Relaxed crystal structures

Ca3PBr3 (Pm-3m), relaxed in r2SCAN:
{"group": "Pm-3m", "cell": {"a": 5.865}, "sites": [["Ca", "3d", 0.5, 0, 0], ["P", "1a", 0, 0, 0], ["Br", "3c", 0, 0.5, 0.5]]}

Ca2SbBr (I41/amd), relaxed in r2SCAN:
{"group": "I4_1/amd", "origin": 1, "cell": {"a": 6.206, "c": 13.103}, "sites": [["Sb", "4a", 0, 0, 0], ["Br", "4b", 0, 0, 0.5], ["Ca", "8e", 0, 0, 0.2346]]}

Ca2SbBr (Fm-3m), relaxed in r2SCAN:
{"group": "Fm-3m", "cell": {"a": 7.689}, "sites": [["Sb", "4a", 0, 0, 0], ["Br", "4b", 0.5, 0.5, 0.5], ["Ca", "8c", 0.25, 0.25, 0.25]]}

Ca2SbBr (Fm-3m), relaxed in PBEsol:
{"group": "Fm-3m", "cell": {"a": 7.593}, "sites": [["Sb", "4a", 0, 0, 0], ["Br", "4b", 0.5, 0.5, 0.5], ["Ca", "8c", 0.25, 0.25, 0.25]]}

Ca2PBr (I41/amd), relaxed in r2SCAN:
{"group": "I4_1/amd", "origin": 1, "cell": {"a": 5.859, "c": 12.459}, "sites": [["P", "4a", 0, 0, 0], ["Br", "4b", 0, 0, 0.5], ["Ca", "8e", 0, 0, 0.2244]]}

Ca3PBrCl2 (P4/mmm), relaxed in r2SCAN:
{"group": "P4/mmm", "cell": {"a": 5.788, "c": 5.659}, "sites": [["P", "1a", 0, 0, 0], ["Ca", "2f", 0, 0.5, 0], ["Ca", "1b", 0, 0, 0.5], ["Br", "1c", 0.5, 0.5, 0], ["Cl", "2e", 0, 0.5, 0.5]]}

Ca3PH2Br (P4/mmm), relaxed in r2SCAN:
{"group": "P4/mmm", "cell": {"a": 5.717, "c": 5.336}, "sites": [["P", "1a", 0, 0, 0], ["Ca", "2f", 0, 0.5, 0], ["Ca", "1b", 0, 0, 0.5], ["Br", "1c", 0.5, 0.5, 0], ["H", "2e", 0, 0.5, 0.5]]}

Ca4Sb2BrCl (I-4m2), relaxed in r2SCAN:
{"group": "I-4m2", "cell": {"a": 6.171, "c": 12.903}, "sites": [["Sb", "2a", 0, 0, 0], ["Sb", "2c", 0, 0.5, 0.25], ["Br", "2b", 0, 0, 0.5], ["Cl", "2d", 0, 0.5, 0.75], ["Ca", "4e", 0, 0, 0.2375], ["Ca", "4f", 0, 0.5, 0.4888]]}

Ca3PBrCl2 (P4/mmm), relaxed in PBEsol:
{"group": "P4/mmm", "cell": {"a": 5.727, "c": 5.6}, "sites": [["P", "1a", 0, 0, 0], ["Ca", "2f", 0, 0.5, 0], ["Ca", "1b", 0, 0, 0.5], ["Br", "1c", 0.5, 0.5, 0], ["Cl", "2e", 0, 0.5, 0.5]]}

Ca2AsBr (I41/amd), relaxed in r2SCAN:
{"group": "I4_1/amd", "origin": 1, "cell": {"a": 5.94, "c": 12.665}, "sites": [["As", "4a", 0, 0, 0], ["Br", "4b", 0, 0, 0.5], ["Ca", "8e", 0, 0, 0.2265]]}

Ca2AsBr (I41/amd), relaxed in PBEsol:
{"group": "I4_1/amd", "origin": 1, "cell": {"a": 5.885, "c": 12.391}, "sites": [["As", "4a", 0, 0, 0], ["Br", "4b", 0, 0, 0.5], ["Ca", "8e", 0, 0, 0.2297]]}
